Relaxed structures from a DFT study of an adlayer of cod on Si-terminated PtSi(011) (axes b < a < c)

They can include metastable forms and reference structures, such as a clean host or a free molecule. Learned potentials proposed many of the starting structures, and made any amorphous part.

A slab (C16H24Pt48Si48), relaxed in rev-vdW-DF2 with the first 48 atoms held:
136
Lattice="13.2958 0 0 -5.9615 11.8844 0 0 0 27.5" pbc="T T F"
Si 6.135 1.099 6
Si 12.101 1.52 6
Si 1.321 4.07 6
Si 7.286 4.491 6
Si -3.494 7.041 6
Si 2.472 7.462 6
Si 4.988 10.012 6
Si -2.342 10.433 6
Pt 3.877 0.831 6.859
Pt 8.06 2.352 6.859
Pt -0.938 3.802 6.859
Pt 3.245 5.323 6.859
Pt 7.544 6.773 6.859
Pt -1.569 8.294 6.859
Pt 2.729 9.744 6.859
Pt 6.912 11.265 6.859
Pt 10.164 0.376 7.21
Pt 1.167 1.826 7.21
Pt 5.35 3.347 7.21
Pt 9.648 4.797 7.21
Pt 0.535 6.318 7.21
Pt 4.834 7.768 7.21
Pt -4.279 9.289 7.21
Pt 0.019 10.739 7.21
Si 7.906 0.108 8.069
Si 10.422 2.658 8.069
Si 3.091 3.079 8.069
Si 5.607 5.629 8.069
Si -1.723 6.051 8.069
Si 0.793 8.601 8.069
Si 6.758 9.022 8.069
Si -4.021 11.572 8.069
Si 4.608 0.151 9.099
Si 7.124 2.701 9.099
Si -0.206 3.122 9.099
Si 2.31 5.672 9.099
Si 8.275 6.093 9.099
Si -2.505 8.643 9.099
Si 3.461 9.065 9.099
Si 5.977 11.615 9.099
Pt 0.567 0.984 9.958
Pt 4.866 2.433 9.958
Pt 9.049 3.955 9.958
Pt 0.051 5.405 9.958
Pt 4.234 6.926 9.958
Pt 8.533 8.376 9.958
Pt -0.58 9.897 9.958
Pt 3.719 11.347 9.958
Pt 6.395 4.938 10.228
Pt -2.693 6.449 10.223
Pt 6.952 0.468 10.273
Pt 11.164 1.949 10.257
Pt 2.131 3.417 10.252
Pt 1.534 7.903 10.29
Pt 5.794 9.379 10.296
Pt -3.268 10.884 10.276
Si -1.959 4.279 10.983
Si 4.126 4.63 10.977
Si 6.491 7.243 11.14
Si -0.693 7.587 11.132
Si 1.697 10.209 11.143
Si 7.798 10.54 11.139
Si 2.851 1.285 11.158
Si 8.943 1.617 11.166
Si -0.414 1.114 12.288
Si 5.574 1.604 12.316
Si 8.034 4.167 12.289
Si 0.65 4.575 12.26
Si 3.16 7.154 12.311
Si 9.16 7.621 12.287
Si -1.569 10.155 12.314
Si 4.372 10.501 12.335
Pt 9.994 5.402 12.849
Pt 5.707 3.932 12.869
Pt -1.238 3.296 12.985
Pt 2.939 4.842 12.981
Pt 10.522 0.93 13.101
Pt 1.548 2.361 13.091
Pt -3.878 9.91 13.065
Pt 0.411 11.349 13.096
Pt 7.208 6.369 13.217
Pt 0.813 6.831 13.16
Pt -1.813 7.838 13.206
Pt 5.13 8.266 13.177
Pt 2.383 9.296 13.238
Pt 6.67 10.73 13.231
Pt 3.62 0.481 13.297
Pt 7.896 1.937 13.309
Si 3.84 2.897 14.135
Si 9.932 3.263 14.14
Si -1.226 5.545 14.11
Si 4.913 5.867 14.131
Si 1.291 0.136 14.176
Si 7.484 8.617 14.204
Si 0.102 9.05 14.192
Si 2.684 11.602 14.185
C 4.102 3.64 15.92
C 10.419 3.892 15.921
C -1.71 4.946 15.897
C 4.524 5.157 15.907
H 2.579 6.109 16.124
H -0.007 3.639 16.262
H 3.066 3.586 16.311
H -2.117 5.877 16.334
H 10.813 2.962 16.378
H 5.511 5.217 16.404
H 8.891 5.362 16.387
H 6.057 2.942 16.548
H 8.344 3.689 16.525
H 4.81 1.695 16.578
C 9.198 4.359 16.736
C -0.482 4.528 16.718
H 0.266 5.341 16.674
C 3.545 6.072 16.661
H 3.941 7.104 16.652
C 4.999 2.759 16.809
H 2.696 4.708 18.124
C 3.294 5.635 18.125
C -0.813 4.225 18.202
C 4.779 2.946 18.33
H -1.372 3.277 18.256
C 9.412 4.363 18.268
H 3.703 2.799 18.531
H 9.758 3.356 18.562
H 2.682 6.407 18.619
H 0.133 4.067 18.747
H 8.426 4.5 18.741
H 5.301 2.125 18.847
C -1.606 5.333 18.825
C 10.351 5.412 18.807
C 5.241 4.255 18.917
C 4.577 5.419 18.868
H -1.039 6.174 19.239
H 9.883 6.313 19.218
H 5.033 6.3 19.332
H 6.206 4.236 19.435

A slab (C16H24Pt48Si48), relaxed in rev-vdW-DF2 with the first 48 atoms held:
136
Lattice="13.2958 0 0 -5.9615 11.8844 0 0 0 27.5" pbc="T T F"
Si 6.135 1.099 6
Si 12.101 1.52 6
Si 1.321 4.07 6
Si 7.286 4.491 6
Si -3.494 7.041 6
Si 2.472 7.462 6
Si 4.988 10.012 6
Si -2.342 10.433 6
Pt 3.877 0.831 6.859
Pt 8.06 2.352 6.859
Pt -0.938 3.802 6.859
Pt 3.245 5.323 6.859
Pt 7.544 6.773 6.859
Pt -1.569 8.294 6.859
Pt 2.729 9.744 6.859
Pt 6.912 11.265 6.859
Pt 10.164 0.376 7.21
Pt 1.167 1.826 7.21
Pt 5.35 3.347 7.21
Pt 9.648 4.797 7.21
Pt 0.535 6.318 7.21
Pt 4.834 7.768 7.21
Pt -4.279 9.289 7.21
Pt 0.019 10.739 7.21
Si 7.906 0.108 8.069
Si 10.422 2.658 8.069
Si 3.091 3.079 8.069
Si 5.607 5.629 8.069
Si -1.723 6.051 8.069
Si 0.793 8.601 8.069
Si 6.758 9.022 8.069
Si -4.021 11.572 8.069
Si 4.608 0.151 9.099
Si 7.124 2.701 9.099
Si -0.206 3.122 9.099
Si 2.31 5.672 9.099
Si 8.275 6.093 9.099
Si -2.505 8.643 9.099
Si 3.461 9.065 9.099
Si 5.977 11.615 9.099
Pt 0.567 0.984 9.958
Pt 4.866 2.433 9.958
Pt 9.049 3.955 9.958
Pt 0.051 5.405 9.958
Pt 4.234 6.926 9.958
Pt 8.533 8.376 9.958
Pt -0.58 9.897 9.958
Pt 3.719 11.347 9.958
Pt 1.585 7.925 10.22
Pt -3.237 10.894 10.224
Pt 6.937 0.461 10.292
Pt 11.168 1.978 10.271
Pt 2.12 3.428 10.29
Pt 6.362 4.945 10.276
Pt -2.697 6.387 10.258
Pt 5.788 9.364 10.261
Si -0.688 7.593 10.976
Si 7.785 10.579 10.976
Si 2.84 1.302 11.143
Si 8.931 1.643 11.127
Si 4.131 4.593 11.133
Si 1.685 10.216 11.142
Si -1.977 4.259 11.172
Si 6.492 7.231 11.167
Si -0.461 1.241 12.307
Si 5.532 1.599 12.321
Si 8.045 4.19 12.323
Si 0.737 4.515 12.343
Si 3.262 7.123 12.288
Si 9.124 7.512 12.282
Si -1.573 10.121 12.28
Si 4.302 10.54 12.271
Pt 0.907 6.878 12.814
Pt -3.938 9.859 12.83
Pt 10.52 0.99 13.039
Pt -1.859 7.807 12.991
Pt 6.605 10.797 12.987
Pt 5.744 3.941 13.055
Pt 10.009 5.355 13.143
Pt 5.185 8.336 13.117
Pt 3.559 0.408 13.218
Pt 7.807 1.848 13.215
Pt 1.489 2.31 13.23
Pt 3.017 4.794 13.219
Pt 2.403 9.315 13.223
Pt 0.341 11.245 13.19
Pt -1.225 3.445 13.317
Pt 7.235 6.412 13.314
Si -0.958 5.864 14.14
Si 0.133 8.803 14.12
Si 7.494 8.843 14.134
Si -4.702 11.779 14.128
Si 3.847 2.669 14.191
Si 9.748 3.101 14.183
Si 4.932 6.079 14.185
Si 2.664 11.592 14.184
C -0.39 6.539 15.872
C -0.271 8.105 15.895
C 7.886 9.525 15.916
C -4.964 11.032 15.907
H 0.627 6.119 15.963
H -1.273 8.512 16.125
H 2.44 7.511 16.254
H -3.415 8.762 16.254
H -3.925 11.055 16.288
H 12.405 0.101 16.419
H 8.615 7.548 16.439
H 6.895 9.465 16.407
H 1.095 9.662 16.568
C 8.867 8.601 16.663
C 0.143 0.053 16.805
H 0.542 1.083 16.756
H -1.25 4.873 16.937
H -2.29 6.308 16.909
C 0.74 8.681 16.932
C -1.241 5.976 17.016
C 1.975 7.821 17.213
H 2.741 8.468 17.681
H 0.226 8.899 17.881
C 1.824 6.605 18.09
C 8.879 8.758 18.201
H 2.786 6.136 18.331
C 7.448 11.472 18.283
C -0.718 6.372 18.416
H 6.839 10.556 18.356
C 0.735 6.02 18.614
H -0.901 7.444 18.576
H -3.849 7.911 18.62
H 7.841 8.637 18.56
C -3.831 10.042 18.73
C -4.468 11.219 18.81
H 12.898 0.358 18.882
H -2.792 9.993 19.076
H 2.039 0.198 19.205
H 0.916 5.127 19.222
H -1.323 5.847 19.172

A slab (C24H36Pt48Si48), relaxed in rev-vdW-DF2 with the first 48 atoms held:
156
Lattice="13.2958 0 0 -5.9615 11.8844 0 0 0 27.5" pbc="T T F"
Si 6.135 1.099 6
Si 12.101 1.52 6
Si 1.321 4.07 6
Si 7.286 4.491 6
Si -3.494 7.041 6
Si 2.472 7.462 6
Si 4.988 10.012 6
Si -2.342 10.433 6
Pt 3.877 0.831 6.859
Pt 8.06 2.352 6.859
Pt -0.938 3.802 6.859
Pt 3.245 5.323 6.859
Pt 7.544 6.773 6.859
Pt -1.569 8.294 6.859
Pt 2.729 9.744 6.859
Pt 6.912 11.265 6.859
Pt 10.164 0.376 7.21
Pt 1.167 1.826 7.21
Pt 5.35 3.347 7.21
Pt 9.648 4.797 7.21
Pt 0.535 6.318 7.21
Pt 4.834 7.768 7.21
Pt -4.279 9.289 7.21
Pt 0.019 10.739 7.21
Si 7.906 0.108 8.069
Si 10.422 2.658 8.069
Si 3.091 3.079 8.069
Si 5.607 5.629 8.069
Si -1.723 6.051 8.069
Si 0.793 8.601 8.069
Si 6.758 9.022 8.069
Si -4.021 11.572 8.069
Si 4.608 0.151 9.099
Si 7.124 2.701 9.099
Si -0.206 3.122 9.099
Si 2.31 5.672 9.099
Si 8.275 6.093 9.099
Si -2.505 8.643 9.099
Si 3.461 9.065 9.099
Si 5.977 11.615 9.099
Pt 0.567 0.984 9.958
Pt 4.866 2.433 9.958
Pt 9.049 3.955 9.958
Pt 0.051 5.405 9.958
Pt 4.234 6.926 9.958
Pt 8.533 8.376 9.958
Pt -0.58 9.897 9.958
Pt 3.719 11.347 9.958
Pt 6.948 0.509 10.225
Pt 2.139 3.485 10.228
Pt 5.807 9.418 10.232
Pt 11.168 1.942 10.291
Pt 6.342 4.902 10.294
Pt -2.67 6.414 10.275
Pt 1.53 7.876 10.261
Pt -3.289 10.839 10.29
Si 2.852 1.302 10.993
Si 6.537 7.242 10.992
Si 1.716 10.213 10.972
Si -1.977 4.259 11.133
Si 8.947 1.627 11.152
Si 4.123 4.6 11.168
Si -0.691 7.554 11.181
Si 7.784 10.549 11.166
Si -0.523 1.191 12.348
Si 5.471 1.628 12.302
Si 8.017 4.099 12.283
Si 0.681 4.628 12.306
Si 3.21 7.061 12.292
Si 9.19 7.551 12.329
Si -1.665 10.024 12.3
Si 4.38 10.558 12.292
Pt 1.511 2.424 12.839
Pt 0.351 11.29 12.816
Pt 5.202 8.341 12.858
Pt 3.518 0.314 13.012
Pt 10.006 5.376 13.042
Pt 7.215 6.252 13.008
Pt 2.428 9.257 12.988
Pt 10.45 0.877 13.235
Pt 7.806 1.86 13.234
Pt -1.297 3.347 13.224
Pt 5.625 3.827 13.229
Pt 0.873 6.881 13.16
Pt 3.048 4.872 13.303
Pt -1.77 7.847 13.332
Pt -4.013 9.764 13.258
Pt 6.708 10.832 13.291
Si 0.281 9.177 14.145
Si 2.413 11.479 14.123
Si 1.391 0.254 14.155
Si 3.556 2.563 14.166
Si 9.716 3.128 14.207
Si -1.037 5.63 14.207
Si 5.088 6.181 14.161
Si 7.25 8.495 14.16
C 1.692 1.107 15.875
H 0.884 1.859 15.914
C 3.067 1.86 15.93
C 5.507 6.87 15.939
C 6.671 7.924 15.934
C 0.628 9.997 15.878
C 1.985 10.786 15.896
H -0.195 10.728 15.965
H 2.79 10.056 16.099
H 3.845 1.113 16.172
H 1.444 4.121 16.2
H 3.95 8.335 16.239
H 6.27 1.095 16.309
H 6.231 8.873 16.297
H 5.879 5.956 16.445
H 3.402 6.672 16.435
H 8.342 6.646 16.49
H 8.787 0.783 16.593
H 3.929 3.725 16.647
C 4.24 7.357 16.664
H 8.6 8.369 16.8
C 7.844 7.563 16.854
H 1.237 8.175 16.901
H -0.503 8.499 16.939
H -5.466 11.522 16.905
C 8.051 0.04 16.953
C 1.481 0.123 17.034
C 3.145 3.014 16.973
C 0.489 8.981 17.018
H -3.722 11.204 16.992
C 1.856 3.816 17.184
C 6.754 0.793 17.262
H 7.022 1.755 17.737
H 2.124 4.774 17.669
H 3.497 2.63 17.944
H 2.514 11.536 17.891
C 0.745 3.205 17.998
C 5.73 0.13 18.145
H -0.085 3.903 18.166
C 4.354 7.457 18.204
C 7.419 7.361 18.331
C 1.526 0.792 18.428
H 4.911 0.804 18.426
H 6.86 6.414 18.413
C 0.632 9.606 18.425
C 0.606 1.983 18.538
H 4.696 6.476 18.581
H 3.338 7.602 18.608
H 1.68 9.895 18.583
C -0.3 10.771 18.649
H 2.565 1.062 18.661
C 5.243 8.555 18.729
C 6.58 8.499 18.827
H 8.327 7.249 18.945
H -0.327 1.802 19.082
H 4.739 9.473 19.051
H 1.235 0.042 19.18
H 0.418 8.826 19.172
H 7.112 9.375 19.215
H -1.175 10.554 19.271

A slab (C24H36Pt48Si48), relaxed in rev-vdW-DF2 with the first 48 atoms held:
156
Lattice="13.2958 0 0 -5.9615 11.8844 0 0 0 27.5" pbc="T T F"
Si 6.135 1.099 6
Si 12.101 1.52 6
Si 1.321 4.07 6
Si 7.286 4.491 6
Si -3.494 7.041 6
Si 2.472 7.462 6
Si 4.988 10.012 6
Si -2.342 10.433 6
Pt 3.877 0.831 6.859
Pt 8.06 2.352 6.859
Pt -0.938 3.802 6.859
Pt 3.245 5.323 6.859
Pt 7.544 6.773 6.859
Pt -1.569 8.294 6.859
Pt 2.729 9.744 6.859
Pt 6.912 11.265 6.859
Pt 10.164 0.376 7.21
Pt 1.167 1.826 7.21
Pt 5.35 3.347 7.21
Pt 9.648 4.797 7.21
Pt 0.535 6.318 7.21
Pt 4.834 7.768 7.21
Pt -4.279 9.289 7.21
Pt 0.019 10.739 7.21
Si 7.906 0.108 8.069
Si 10.422 2.658 8.069
Si 3.091 3.079 8.069
Si 5.607 5.629 8.069
Si -1.723 6.051 8.069
Si 0.793 8.601 8.069
Si 6.758 9.022 8.069
Si -4.021 11.572 8.069
Si 4.608 0.151 9.099
Si 7.124 2.701 9.099
Si -0.206 3.122 9.099
Si 2.31 5.672 9.099
Si 8.275 6.093 9.099
Si -2.505 8.643 9.099
Si 3.461 9.065 9.099
Si 5.977 11.615 9.099
Pt 0.567 0.984 9.958
Pt 4.866 2.433 9.958
Pt 9.049 3.955 9.958
Pt 0.051 5.405 9.958
Pt 4.234 6.926 9.958
Pt 8.533 8.376 9.958
Pt -0.58 9.897 9.958
Pt 3.719 11.347 9.958
Pt 11.204 1.975 10.236
Pt 2.117 3.471 10.224
Pt 1.581 7.92 10.235
Pt 6.937 0.436 10.287
Pt 6.353 4.928 10.297
Pt -2.7 6.386 10.29
Pt 5.801 9.38 10.274
Pt -3.286 10.863 10.258
Si 2.857 1.304 10.986
Si 8.936 1.66 10.996
Si -0.686 7.593 10.996
Si 4.127 4.603 11.134
Si -1.989 4.264 11.173
Si 6.496 7.235 11.152
Si 1.706 10.2 11.161
Si 7.784 10.535 11.164
Si -0.465 1.221 12.294
Si 5.47 1.557 12.268
Si 7.971 4.146 12.342
Si 0.673 4.613 12.301
Si 3.27 7.171 12.301
Si 9.093 7.512 12.307
Si -1.595 10.019 12.288
Si 4.402 10.533 12.327
Pt 10.522 0.984 12.892
Pt 1.512 2.418 12.858
Pt 0.926 6.925 12.882
Pt 3.568 0.314 12.998
Pt 7.736 1.815 13.006
Pt -1.902 7.733 13
Pt 5.212 8.387 13.1
Pt -3.967 9.841 13.102
Pt 5.621 3.828 13.162
Pt 3.006 4.854 13.204
Pt 9.926 5.254 13.219
Pt 0.338 11.171 13.21
Pt -1.248 3.456 13.306
Pt 7.17 6.3 13.251
Pt 2.457 9.381 13.285
Pt 6.723 10.864 13.304
Si 1.432 0.274 14.143
Si 3.592 2.561 14.112
Si 0.103 8.816 14.145
Si 9.718 2.886 14.172
Si -0.975 5.847 14.168
Si 4.903 6.07 14.224
Si 7.462 8.627 14.201
Si 2.675 11.775 14.156
C 8.973 0.603 15.941
C 1.919 0.918 15.919
C 3.084 1.977 15.906
C 9.382 2.123 15.944
C -0.6 6.565 15.947
C -0.228 8.092 15.924
H 0.2 2.219 16.221
H 2.685 2.924 16.321
H 7.449 3.055 16.3
H -2.184 8.969 16.305
H 2.326 0.004 16.389
H 4.613 0.536 16.446
H 7.954 0.532 16.374
H 10.394 2.173 16.388
H 1.421 5.913 16.391
H -1.601 6.472 16.416
H 0.785 8.171 16.363
H 4.994 11.775 16.449
H 5.162 2.213 16.486
H 0.206 4.64 16.539
H 3.749 10.529 16.518
H -0.042 0.547 16.747
C 0.696 1.371 16.73
C 4.309 1.558 16.741
C 0.395 5.709 16.75
H -0.817 10.018 16.708
C 8.446 3.012 16.775
H 8.835 4.047 16.765
C -1.174 8.972 16.753
C 3.952 11.588 16.764
C 1.036 1.776 18.185
C 8.288 2.542 18.243
H 1.604 2.721 18.169
C -1.272 8.533 18.237
C 4.107 1.643 18.273
H 7.694 1.613 18.257
C 0.313 5.896 18.285
H -1.838 7.589 18.292
C 3.817 11.736 18.298
H 3.767 2.667 18.509
H -0.736 5.721 18.587
H 2.752 11.588 18.556
H 5.095 1.532 18.75
H 0.095 1.983 18.72
H 7.707 3.3 18.793
H 0.903 5.093 18.755
C 0.792 7.221 18.822
C 0.085 8.361 18.849
H -1.858 9.287 18.786
H 4.363 10.902 18.766
C 3.165 0.633 18.878
C 1.826 0.711 18.882
C 10.278 1.147 18.886
C 9.615 2.312 18.901
H 1.81 7.237 19.225
H 11.274 1.115 19.341
H 0.559 9.258 19.263
H 10.101 3.184 19.354
H -2.33 11.65 19.357
H -4.705 11.785 19.35

A slab (C24H36Pt48Si48), relaxed in rev-vdW-DF2 with the first 48 atoms held:
156
Lattice="13.2958 0 0 -5.9615 11.8844 0 0 0 27.5" pbc="T T F"
Si 6.135 1.099 6
Si 12.101 1.52 6
Si 1.321 4.07 6
Si 7.286 4.491 6
Si -3.494 7.041 6
Si 2.472 7.462 6
Si 4.988 10.012 6
Si -2.342 10.433 6
Pt 3.877 0.831 6.859
Pt 8.06 2.352 6.859
Pt -0.938 3.802 6.859
Pt 3.245 5.323 6.859
Pt 7.544 6.773 6.859
Pt -1.569 8.294 6.859
Pt 2.729 9.744 6.859
Pt 6.912 11.265 6.859
Pt 10.164 0.376 7.21
Pt 1.167 1.826 7.21
Pt 5.35 3.347 7.21
Pt 9.648 4.797 7.21
Pt 0.535 6.318 7.21
Pt 4.834 7.768 7.21
Pt -4.279 9.289 7.21
Pt 0.019 10.739 7.21
Si 7.906 0.108 8.069
Si 10.422 2.658 8.069
Si 3.091 3.079 8.069
Si 5.607 5.629 8.069
Si -1.723 6.051 8.069
Si 0.793 8.601 8.069
Si 6.758 9.022 8.069
Si -4.021 11.572 8.069
Si 4.608 0.151 9.099
Si 7.124 2.701 9.099
Si -0.206 3.122 9.099
Si 2.31 5.672 9.099
Si 8.275 6.093 9.099
Si -2.505 8.643 9.099
Si 3.461 9.065 9.099
Si 5.977 11.615 9.099
Pt 0.567 0.984 9.958
Pt 4.866 2.433 9.958
Pt 9.049 3.955 9.958
Pt 0.051 5.405 9.958
Pt 4.234 6.926 9.958
Pt 8.533 8.376 9.958
Pt -0.58 9.897 9.958
Pt 3.719 11.347 9.958
Pt 6.944 0.501 10.233
Pt 6.395 4.933 10.227
Pt -2.685 6.45 10.236
Pt 11.16 1.935 10.287
Pt 2.127 3.419 10.254
Pt 1.519 7.882 10.289
Pt 5.797 9.373 10.297
Pt -3.272 10.875 10.273
Si -1.962 4.278 10.995
Si 4.126 4.625 10.983
Si 1.719 10.215 10.997
Si 6.502 7.237 11.139
Si 2.833 1.282 11.158
Si 8.943 1.62 11.166
Si -0.703 7.583 11.166
Si 7.795 10.535 11.152
Si -0.458 1.096 12.306
Si 5.537 1.617 12.291
Si 8.059 4.162 12.299
Si 0.611 4.558 12.29
Si 3.18 7.075 12.269
Si 9.181 7.623 12.302
Si -1.617 10.139 12.328
Si 4.372 10.465 12.341
Pt 5.721 3.921 12.866
Pt 10.014 5.42 12.884
Pt 0.399 11.332 12.883
Pt -1.29 3.254 12.998
Pt 2.918 4.817 12.989
Pt 2.391 9.215 13.012
Pt 1.516 2.353 13.093
Pt -3.899 9.904 13.1
Pt 10.446 0.831 13.209
Pt 7.227 6.349 13.212
Pt 0.776 6.798 13.218
Pt 5.138 8.226 13.167
Pt 3.597 0.478 13.299
Pt 7.886 1.922 13.295
Pt -1.774 7.888 13.29
Pt 6.655 10.718 13.25
Si 3.836 2.882 14.125
Si 4.916 5.837 14.127
Si 1.268 0.141 14.2
Si 9.9 3.233 14.158
Si -1.227 5.53 14.152
Si 7.465 8.591 14.224
Si 0.269 9.161 14.165
Si 2.463 11.469 14.159
C 4.144 3.595 15.913
C 10.392 3.857 15.934
C -1.712 4.882 15.936
C 4.573 5.111 15.909
C 0.743 9.819 15.938
C 1.918 10.866 15.942
H 2.643 6.069 16.22
H -0.963 11.132 16.245
H 3.122 3.536 16.338
H 8.732 5.207 16.335
H 6.119 2.876 16.446
H 10.787 2.92 16.37
H -0.198 3.39 16.37
H 5.578 5.158 16.369
H -2.081 5.82 16.396
H 1.144 8.899 16.406
H 1.516 11.815 16.352
H 4.861 1.638 16.51
H 0.376 5.054 16.507
H 3.435 9.422 16.497
H 3.988 11.094 16.559
H 8.421 3.513 16.749
C -0.485 4.395 16.73
C 3.63 6.015 16.717
H 4.035 7.044 16.711
H -1.237 9.454 16.725
C -0.487 10.267 16.741
C 5.071 2.697 16.752
C 9.193 4.306 16.779
C 3.127 10.44 16.794
H 2.838 4.627 18.188
C 3.438 5.552 18.183
C -0.167 10.635 18.211
H 0.398 11.582 18.226
C 4.916 2.857 18.283
C -0.669 4.385 18.267
C 9.561 4.595 18.257
H 10.148 5.527 18.3
C 2.901 10.511 18.324
H 3.848 2.713 18.527
H -0.99 5.398 18.572
H 2.548 11.531 18.562
H 0.322 4.229 18.724
H 2.846 6.316 18.714
H -1.116 10.822 18.74
H 5.453 2.024 18.767
C -1.621 3.354 18.817
H 8.633 4.779 18.82
H 3.883 10.406 18.814
C 10.338 3.464 18.859
C 5.411 4.154 18.87
C 4.75 5.321 18.867
C 1.959 9.488 18.904
C 0.62 9.558 18.895
H -1.167 2.44 19.214
H 9.759 2.633 19.278
H 6.399 4.123 19.341
H 5.232 6.194 19.323
H 0.05 8.737 19.344
H 2.426 8.616 19.374

A slab (C24H36Pt48Si48), relaxed in rev-vdW-DF2 with the first 48 atoms held:
156
Lattice="13.2958 0 0 -5.9615 11.8844 0 0 0 27.5" pbc="T T F"
Si 6.135 1.099 6
Si 12.101 1.52 6
Si 1.321 4.07 6
Si 7.286 4.491 6
Si -3.494 7.041 6
Si 2.472 7.462 6
Si 4.988 10.012 6
Si -2.342 10.433 6
Pt 3.877 0.831 6.859
Pt 8.06 2.352 6.859
Pt -0.938 3.802 6.859
Pt 3.245 5.323 6.859
Pt 7.544 6.773 6.859
Pt -1.569 8.294 6.859
Pt 2.729 9.744 6.859
Pt 6.912 11.265 6.859
Pt 10.164 0.376 7.21
Pt 1.167 1.826 7.21
Pt 5.35 3.347 7.21
Pt 9.648 4.797 7.21
Pt 0.535 6.318 7.21
Pt 4.834 7.768 7.21
Pt -4.279 9.289 7.21
Pt 0.019 10.739 7.21
Si 7.906 0.108 8.069
Si 10.422 2.658 8.069
Si 3.091 3.079 8.069
Si 5.607 5.629 8.069
Si -1.723 6.051 8.069
Si 0.793 8.601 8.069
Si 6.758 9.022 8.069
Si -4.021 11.572 8.069
Si 4.608 0.151 9.099
Si 7.124 2.701 9.099
Si -0.206 3.122 9.099
Si 2.31 5.672 9.099
Si 8.275 6.093 9.099
Si -2.505 8.643 9.099
Si 3.461 9.065 9.099
Si 5.977 11.615 9.099
Pt 0.567 0.984 9.958
Pt 4.866 2.433 9.958
Pt 9.049 3.955 9.958
Pt 0.051 5.405 9.958
Pt 4.234 6.926 9.958
Pt 8.533 8.376 9.958
Pt -0.58 9.897 9.958
Pt 3.719 11.347 9.958
Pt 6.944 0.51 10.24
Pt -2.686 6.445 10.241
Pt -3.232 10.875 10.225
Pt 11.146 1.94 10.284
Pt 2.132 3.432 10.298
Pt 6.359 4.934 10.273
Pt 1.527 7.874 10.28
Pt 5.796 9.362 10.256
Si -1.952 4.277 10.995
Si 1.702 10.22 10.989
Si 7.796 10.565 10.984
Si 2.839 1.294 11.135
Si 8.924 1.645 11.168
Si 4.131 4.591 11.155
Si 6.502 7.224 11.162
Si -0.686 7.562 11.175
Si -0.483 1.13 12.264
Si 5.524 1.68 12.303
Si 8.021 4.199 12.328
Si 0.709 4.527 12.34
Si 3.217 7.036 12.304
Si 9.216 7.561 12.297
Si -1.559 10.099 12.305
Si 4.282 10.497 12.287
Pt 10.034 5.391 12.909
Pt -3.899 9.866 12.866
Pt 0.396 11.36 12.897
Pt -1.271 3.271 12.997
Pt 2.379 9.19 12.979
Pt 6.589 10.755 12.989
Pt 5.738 3.962 13.101
Pt 5.19 8.294 13.099
Pt 3.57 0.407 13.206
Pt 10.412 0.861 13.2
Pt 1.478 2.283 13.161
Pt 0.826 6.773 13.219
Pt 7.863 1.951 13.305
Pt 2.994 4.775 13.254
Pt 7.275 6.424 13.301
Pt -1.731 7.866 13.314
Si 7.513 8.831 14.136
Si 2.457 11.492 14.146
Si -4.712 11.79 14.115
Si 3.804 2.647 14.223
Si 9.909 3.219 14.17
Si -1.189 5.525 14.168
Si 4.943 6.084 14.204
Si 0.293 9.175 14.177
C -1.653 4.837 15.938
C 7.844 9.555 15.919
C 0.766 9.89 15.939
H 2.945 9.895 15.923
C 2.139 10.648 15.871
C -5.053 11.078 15.899
C 10.457 3.801 15.953
H 12.252 0.097 16.234
H 0.043 3.492 16.154
H 2.407 7.643 16.228
H -0.022 10.632 16.167
H 10.859 2.844 16.344
H -2.027 5.75 16.439
H -3.447 8.882 16.406
H 6.834 9.477 16.37
H -4.048 11.147 16.356
H 8.619 7.622 16.529
H 8.401 3.591 16.616
H 8.978 5.257 16.582
C -0.044 0.087 16.707
H 0.329 1.128 16.671
C -0.404 4.35 16.689
H 0.358 5.15 16.671
H -0.075 8.029 16.69
C 8.813 8.689 16.744
C 9.277 4.226 16.844
H 9.31 0.244 16.869
H 7.569 0.569 16.967
C 0.705 8.751 17
C 2.362 11.647 17.014
C 2.002 7.96 17.212
H 1.743 7.005 17.709
C 3.117 8.582 18.011
H 0.357 9.145 17.967
H -1.256 3.001 18.164
C -0.683 3.943 18.158
H 3.947 7.886 18.187
H 6.57 10.597 18.228
C 7.151 11.534 18.188
C 8.7 8.877 18.276
C 9.545 4.111 18.364
C 2.331 10.997 18.418
C 3.256 9.811 18.536
H 9.885 3.079 18.565
H 7.644 8.714 18.555
H 12.523 0.411 18.725
H 0.281 3.732 18.65
H 1.295 10.725 18.662
H -4.022 8.068 18.754
C -4.113 10.196 18.825
C -4.806 11.345 18.834
H 8.581 4.223 18.886
C -1.435 5.008 18.896
C 10.524 5.1 18.946
H 4.188 10 19.081
H 2.625 11.758 19.157
H 1.629 0.353 19.258
H -3.105 10.199 19.253
H -0.84 5.806 19.355
H 10.087 5.963 19.458
